Relaxed point defects in Na2Mo2S3 (P-1)

Each is one defect in a periodic cell, named by the atoms that it adds and removes. Nearby atoms may have rearranged, and its site needn't be the most stable one. Unless it was free, the lattice is the bulk crystal's, which may come from another functional.

One S vacancy (Mo18Na18S26), relaxed in r2SCAN:
62
Lattice="1.7916 5.2146 -8.346 7.2045 -7.0104 0.1897 4.4249 -11.0314 -16.3118" pbc="T T T"
Na 9.225 -8.896 -22.974
Mo 12.911 -12.364 -22.634
S 6.91 -7.386 -21.982
Na 10.44 -11.358 -21.022
Na 7.125 -5.347 -19.885
Na 11.665 -14.118 -19.849
S 10.656 -9.319 -18.925
S 9.763 -12.614 -18.26
Mo 4.654 -4.341 -18.272
Na 8.34 -7.809 -17.933
S 6.984 -10.137 -17.655
S 5.779 -6.398 -17.334
Mo 9.634 -10.517 -16.93
Mo 4.658 -2.099 -16.895
Mo 4.902 -9.273 -16.553
Mo 10.872 -12.647 -16.008
Mo 5.897 -4.238 -15.967
Mo 6.139 -11.402 -15.631
S 9.749 -8.35 -15.606
S 9.994 -15.522 -15.227
Na 7.202 -7.046 -15.085
S 8.47 -4.68 -15.015
S 8.79 -11.782 -14.906
S 5.783 -2.148 -14.657
Mo 10.882 -10.404 -14.636
S 6.011 -9.306 -14.3
S 4.892 -5.457 -14.011
Na 4.109 -7.802 -12.711
Na 7.928 -8.965 -12.492
Na 4.316 -0.538 -12.495
S 10.306 -9.802 -12.232
Na 8.825 -5.135 -12.1
Na 9.192 -12.138 -11.912
Na 5.285 -3.832 -11.653
S 8.588 -7.248 -10.459
S 7.65 -10.609 -10.016
Mo 2.574 -2.34 -9.959
S 7.357 -3.525 -9.938
S 4.946 -8.196 -9.649
S 4.671 -0.993 -9.58
Na 6.25 -5.883 -9.471
S 3.702 -4.438 -9.081
S 3.392 2.676 -8.989
Mo 7.554 -8.565 -8.608
Mo 7.243 -1.435 -8.628
Mo 2.577 -0.152 -8.475
Mo 8.771 -10.736 -7.774
Mo 8.483 -3.575 -7.7
Mo 3.795 -2.323 -7.641
S 7.647 -6.45 -7.168
Na 5.099 -5.005 -6.778
S 6.402 -2.692 -6.6
Mo 8.775 -8.548 -6.29
S 3.698 -0.279 -6.233
S 2.761 -3.64 -5.79
Na 6.064 -7.056 -4.596
Na 2.156 1.249 -4.337
S 1.042 -1.086 -4.017
Na 3.42 -1.924 -3.757
S 6.457 -5.431 -2.238
Mo 0.466 -0.485 -1.613
Na 4.146 -3.843 -1.163
